Relaxed point defects in GaInAs2 (P-42c)

Each is one defect in a periodic cell, named by the atoms that it adds and removes. Nearby atoms may have rearranged, and its site needn't be the most stable one. Unless it was free, the lattice is the bulk crystal's, which may come from another functional.

One In vacancy (As32Ga16In15, net moment 1.2 μB), relaxed in r2SCAN:
63
Lattice="-11.8001 0 0 0 -11.8001 0 17.7001 17.7001 11.7175" pbc="T T T"
Ga -11.746 -11.751 0.028
In -2.95 -8.85 0.002
Ga -5.954 -5.949 0.028
In -2.95 -2.95 0
As -7.559 -7.39 1.252
As 1.659 1.49 1.252
As -1.48 -7.243 1.464
As -4.421 -4.571 1.465
As 1.488 -4.564 1.461
As -7.388 -1.336 1.461
As -1.479 -1.329 1.465
As -4.42 1.343 1.464
Ga 2.983 -5.967 2.848
Ga 2.917 0.067 2.848
In 0.085 2.909 2.832
In -5.985 2.991 2.832
Ga -2.951 -5.912 2.93
In 0.006 -2.951 2.931
In -5.906 -2.949 2.931
Ga -2.949 0.012 2.93
As -1.497 -4.558 4.399
As 4.401 -4.586 4.378
As -4.403 -1.342 4.399
As 1.499 -1.314 4.378
As 4.409 1.343 4.368
As -1.46 1.361 4.372
As -4.44 4.539 4.372
As 1.491 4.557 4.368
In 2.95 2.95 5.834
Ga -0.008 -0.002 5.86
Ga 5.898 0.008 5.857
In 8.85 2.95 5.859
Ga 0.002 5.892 5.857
Ga 5.908 5.902 5.86
In 2.95 8.85 5.859
In 8.85 8.85 5.883
As 1.342 1.497 7.318
As 7.261 1.46 7.346
As 4.558 4.403 7.318
As 10.439 4.44 7.346
As 1.314 7.399 7.34
As 7.243 7.391 7.349
As 4.586 10.301 7.34
As 10.457 10.309 7.349
Ga 5.912 2.949 8.788
Ga 11.788 2.951 8.788
In 2.951 5.906 8.786
In 2.949 11.794 8.786
In 8.891 5.985 8.885
Ga 11.733 8.817 8.87
Ga 5.967 8.883 8.87
In 8.809 11.715 8.885
As 7.243 4.42 10.253
As 13.129 4.421 10.252
As 4.564 7.388 10.257
As 13.137 10.312 10.257
As 4.571 13.279 10.252
As 10.457 13.28 10.253
As 10.311 7.559 10.466
As 7.39 10.141 10.466
Ga 11.751 5.954 11.689
Ga 5.949 11.746 11.689
In 8.85 14.75 11.715
